Relaxed surfaces of Ga2SnHgAs4 (I-4)

Miller indices refer to the conventional cell with roughly a = 5.9 Å, c = 11.7 Å. A slab's termination, or an adsorbate's site, needn't be the most stable one. Unless it was free, the lattice is the bulk crystal's, which may come from another functional.

A (121) slab (16 As, 8 Ga, 4 Hg and 4 Sn atoms), relaxed in r2SCAN+rVV10 with the first 12 atoms held:
32
Lattice="7.1563 0 0 0.0573 10.9562 0 0 0 24.2609" pbc="T T F"
As 4.751 5.438 10.53
Ga 2.405 4.699 10.722
As 3.667 9.518 11.098
Hg 1.231 8.613 11.362
As 2.46 2.379 11.561
Sn 7.156 1.571 12.002
As 1.145 6.161 12.259
Ga 5.983 5.484 12.642
As 7.155 10.137 13.09
Ga 4.809 9.398 13.282
As 6.015 3.26 13.657
Hg 3.578 2.356 13.921
As 3.281 8.675 7.281
As 2.545 0.087 7.788
Ga 1.588 7.143 8.135
As 1.756 4.752 8.309
Ga 0.407 10.829 8.758
As 7.036 8.526 9.008
Hg 6.566 4.206 9.116
Sn 4.596 7.844 9.439
As 5.955 1.56 9.624
Ga 3.584 0.717 9.992
As 4.711 7.047 14.042
Sn 2.274 6.239 14.655
As 3.582 10.777 14.842
Ga 1.213 10.227 15.256
Ga 0.541 2.816 15.441
Hg 6.416 7.402 15.827
As 2.573 3.962 15.887
As 1.558 8.058 16.474
As 0.137 0.888 16.803
Sn 4.605 1.122 16.857

A (001) slab (24 As, 12 Ga, 6 Hg and 6 Sn atoms), relaxed in r2SCAN+rVV10 with the first 28 atoms held:
48
Lattice="8.2964 0 0 0 8.2964 0 0 0 31.7741" pbc="T T F"
As 6.124 0.102 11.529
As 6.32 4.046 11.529
As 1.976 4.25 11.529
As 2.172 8.194 11.529
Hg 2.074 2.074 12.971
Ga 6.222 2.074 12.971
Ga 2.074 6.222 12.971
Hg 6.222 6.222 12.971
As 8.194 1.976 14.413
As 4.25 2.172 14.413
As 4.046 6.124 14.413
As 0.102 6.32 14.413
Ga 0 0 15.887
Sn 4.148 0 15.887
Sn 0 4.148 15.887
Ga 4.148 4.148 15.887
As 1.976 0.102 17.361
As 2.172 4.046 17.361
As 6.124 4.25 17.361
As 6.32 8.194 17.361
Ga 2.074 2.074 18.803
Hg 6.222 2.074 18.803
Hg 2.074 6.222 18.803
Ga 6.222 6.222 18.803
As 4.046 1.976 20.245
As 0.102 2.172 20.245
As 8.194 6.124 20.245
As 4.25 6.32 20.245
Hg 6.222 2.074 8.117
As 3.729 1.978 8.436
As 0.419 2.17 8.436
Ga 6.222 6.222 8.398
As 0.206 6.15 8.503
As 3.942 6.294 8.503
Sn 0.038 0.088 10.047
Ga 4.122 0.081 10.021
Ga 0.026 4.067 10.021
Sn 4.11 4.06 10.047
Ga 0.114 4.202 21.746
Sn 4.061 4.177 21.724
Ga 4.034 8.242 21.746
Sn 0.087 8.268 21.724
As 6.119 0.356 23.159
As 6.325 3.792 23.159
As 2.011 4.962 23.271
As 2.137 7.482 23.271
Hg 6.222 6.222 23.708
Ga 6.222 2.074 25.181

A (100) slab (16 As, 8 Ga, 4 Hg and 4 Sn atoms), relaxed in r2SCAN+rVV10:
32
Lattice="5.8664 0 0 0 11.6628 0 0 0 26.0069" pbc="T T F"
As 3.762 9.681 7.144
As 1.946 7.944 7.269
Ga 5.804 8.906 8.528
Hg 0.851 1.871 8.619
Sn 2.8 11.571 8.757
Ga 2.653 6.453 9.047
As 1.554 4.413 9.894
As 4.659 7.297 10
As 4.442 1.501 10.094
As 1.158 10.196 10.229
Ga 2.98 3.035 11.406
Hg 2.944 8.69 11.456
Ga 5.778 0.097 11.607
Sn 0.099 5.766 11.63
As 1.479 1.553 12.802
As 4.297 4.345 13.01
As 4.502 10.176 12.997
As 1.454 7.385 13.205
Ga 3.021 5.928 14.4
Sn 2.834 11.597 14.377
Hg 5.855 2.859 14.551
Ga 5.82 8.867 14.601
As 1.775 4.365 15.778
As 4.358 7.332 15.913
As 4.14 1.465 16.007
As 1.379 10.245 16.113
Ga 0.28 0.622 16.96
Sn 0.133 5.74 17.25
Hg 2.082 7.703 17.388
Ga 2.995 3.075 17.479
As 0.987 2.112 18.738
As 5.038 3.85 18.863

A (103) slab (16 As, 8 Ga, 4 Hg and 4 Sn atoms), relaxed in r2SCAN+rVV10 with the first 12 atoms held:
32
Lattice="5.8664 0 0 -2.9332 10.5565 0 0 0 26.8489" pbc="T T F"
As -1.47 8.361 11.294
Hg 0 10.498 11.607
As 1.325 1.963 11.998
Sn 2.933 3.997 12.418
As 1.47 6.152 12.758
Ga 2.933 8.053 13.228
As 1.608 10.07 13.621
Ga 0 1.552 14.038
As 4.397 3.471 14.534
Hg 0 5.608 14.848
As -1.608 7.63 15.238
Sn 0 9.664 15.658
As -0.817 8.681 7.444
As 1.244 2.338 7.687
Ga 2.631 0.384 8.211
As 0.905 7.142 8.424
Hg 2.946 3.878 8.661
Sn 2.942 8.722 9.155
As 4.584 0.426 9.583
Ga 0.133 2.401 9.906
As -1.201 4.451 10.404
Ga 0.104 6.598 10.714
As 1.58 1.334 15.941
Ga 3.01 3.315 16.599
As 1.456 5.178 16.932
Ga 2.888 7.122 17.248
Hg -0.192 1.475 17.741
As 1.594 9.253 17.738
Ga -0.169 8.12 18.736
As 3.967 2.928 18.813
Sn 0.08 4.745 19.338
As -1.863 6.809 19.454

A (110) slab (12 As, 6 Ga, 3 Hg and 3 Sn atoms), relaxed in r2SCAN+rVV10 with the first 8 atoms held:
24
Lattice="7.1563 0 0 -2.3472 6.7604 0 0 0 24.8504" pbc="T T F"
As 3.546 2.443 11.288
Ga 3.578 0 11.386
Hg -1.174 3.38 11.386
As -1.087 5.989 11.484
As 2.463 6.004 13.358
Ga 0 0 13.46
Sn 2.405 3.38 13.46
As -0.055 2.465 13.562
As -1.377 5.889 7.037
As 3.493 2.826 7.087
Hg 3.197 0.338 7.642
Ga 5.64 3.601 7.775
As 0.116 2.601 9.234
Ga 2.477 3.379 9.22
Sn 4.795 6.74 9.277
As 2.339 5.84 9.423
As -1.121 5.829 15.425
As 3.662 2.562 15.632
Ga -1.164 3.369 15.576
Hg 1.414 6.649 15.681
Ga 2.116 3.649 17.138
Sn 6.803 0.148 17.157
As -0.093 2.702 17.741
As 2.296 5.867 18.121

A (102) slab (20 As, 10 Ga, 5 Hg and 5 Sn atoms), relaxed in r2SCAN+rVV10 with the first 8 atoms held:
40
Lattice="5.8664 0 0 0 16.5433 0 0 0 22.7508" pbc="T T F"
As 1.47 0.099 11.276
Ga 2.933 2.056 11.364
As 1.608 4.11 11.355
Ga 2.933 6.191 11.364
Hg 2.933 10.327 11.364
As 1.325 12.386 11.351
Sn 2.933 14.463 11.364
As 1.464 8.17 11.475
As 1.495 4.301 6.735
As 1.042 0.125 7.021
As 1.401 8.276 7.098
As 1.243 12.234 7.068
Hg 2.402 14.505 7.589
Sn 2.508 2.125 7.683
Ga 2.572 6.232 7.698
Ga 2.527 10.353 7.808
Hg 0.21 4.093 9.096
Ga 0.08 12.463 9.194
As 4.49 14.453 9.223
As 4.335 6.11 9.325
Sn 5.838 8.257 9.305
As 4.456 10.474 9.256
Ga 5.861 16.503 9.263
As 4.448 2.017 9.409
As 4.312 1.959 13.389
As 4.365 6.283 13.397
As 4.648 10.302 13.375
Ga 5.859 12.452 13.431
Sn 5.832 4.106 13.453
Ga 0.057 8.174 13.512
As 4.438 14.454 13.514
Hg 0.249 0.003 13.651
Sn 2.586 10.361 14.882
Ga 2.501 1.959 15.03
Ga 2.561 14.53 15.033
Hg 2.415 6.058 15.154
As 1.29 12.509 15.554
As 1.219 8.334 15.674
As 1.172 3.865 15.762
As 1.549 16.488 15.957

A (114) slab (20 As, 10 Ga, 5 Hg and 5 Sn atoms), relaxed in r2SCAN+rVV10 with the first 16 atoms held:
40
Lattice="8.2964 0 0 4.1482 10.1408 0 0 0 25.1551" pbc="T T F"
As 4.25 9.331 10.746
Sn 4.148 6.707 10.79
Ga 8.296 6.707 10.79
As 8.194 9.171 10.859
As 6.124 2.549 11.911
As 2.172 2.382 12.028
Ga 6.222 10.08 11.982
Hg 10.37 10.08 11.982
As 8.398 5.937 13.132
Ga 4.148 3.313 13.175
Sn 8.296 3.313 13.175
As 4.046 5.777 13.244
As 6.124 9.296 14.296
Hg 6.222 6.686 14.368
Ga 10.37 6.686 14.368
As 10.468 9.129 14.414
As 6.118 9.602 6.852
As 10.438 9.473 6.968
Hg 6.209 7.356 7.897
As 8.107 2.494 8.119
Ga 10.343 7.532 8.114
As 4.271 2.654 8.156
Ga 0.052 0.095 8.365
Sn 4.078 0.094 8.368
Hg 2.001 2.842 9.378
Ga 6.233 3.069 9.5
As 10.274 5.744 9.585
As 6.321 5.608 9.711
As 4.135 2.517 15.564
Sn 8.252 10.008 15.603
As 8.213 2.262 15.65
Ga 4.211 9.838 15.707
Ga 6.226 3.407 16.286
Hg 1.922 3.683 16.431
As 10.294 6.199 16.797
As 6.056 5.685 16.908
Ga 8.028 6.97 17.253
As 7.452 9.206 18.015
As 4.968 9.374 18.004
Sn 4.145 6.803 18.499

A (101) slab (24 As, 12 Ga, 6 Hg and 6 Sn atoms), relaxed in r2SCAN+rVV10 with the first 24 atoms held:
48
Lattice="7.1563 0 0 -2.3472 10.702 0 0 0 30.524" pbc="T T F"
Hg 3.578 4.824 11.592
Hg -1.174 10.175 11.592
As -0.058 1.637 12.381
As 2.346 6.988 12.381
Ga 4.752 1.08 12.902
Ga 0 6.432 12.902
As 3.492 3.1 13.553
As -1.26 8.451 13.553
Ga 1.174 2.688 14.213
Ga 3.578 8.039 14.213
As 0.055 4.796 14.749
As 2.46 10.147 14.749
Sn 4.752 4.296 15.523
Sn 0 9.647 15.523
As 1.206 1.221 16.168
As 3.61 6.572 16.168
Hg 5.925 0.553 16.833
Hg 1.174 5.904 16.833
As 4.694 2.718 17.622
As -0.058 8.069 17.622
Ga 2.347 2.161 18.143
Ga 4.752 7.512 18.143
As 1.087 4.18 18.794
As 3.492 9.531 18.794
As 0.263 10.633 7.437
As 0.965 8.317 8.061
As 6.064 2.146 8.182
Ga 0.402 0.253 8.352
Ga 3.748 1.598 8.995
As 2.617 3.782 9.322
Ga -0.793 7.359 9.414
As 4.641 8.983 9.596
Sn 0.243 3.204 10.2
Sn 2.199 8.683 10.385
As -1.048 5.463 10.897
As 3.579 0.268 11.027
Ga 5.978 3.701 19.482
Ga 1.191 9.003 19.463
As 4.695 5.78 19.921
As 2.3 0.418 19.973
Sn 6.97 0.161 20.79
Sn 2.388 4.839 21.036
As 1.066 7.305 21.334
Hg 3.855 1.771 21.408
As 6.222 2.534 21.673
Hg 5.502 7.39 21.729
Ga 2.797 8.457 22.372
As 4.73 9.482 23.129
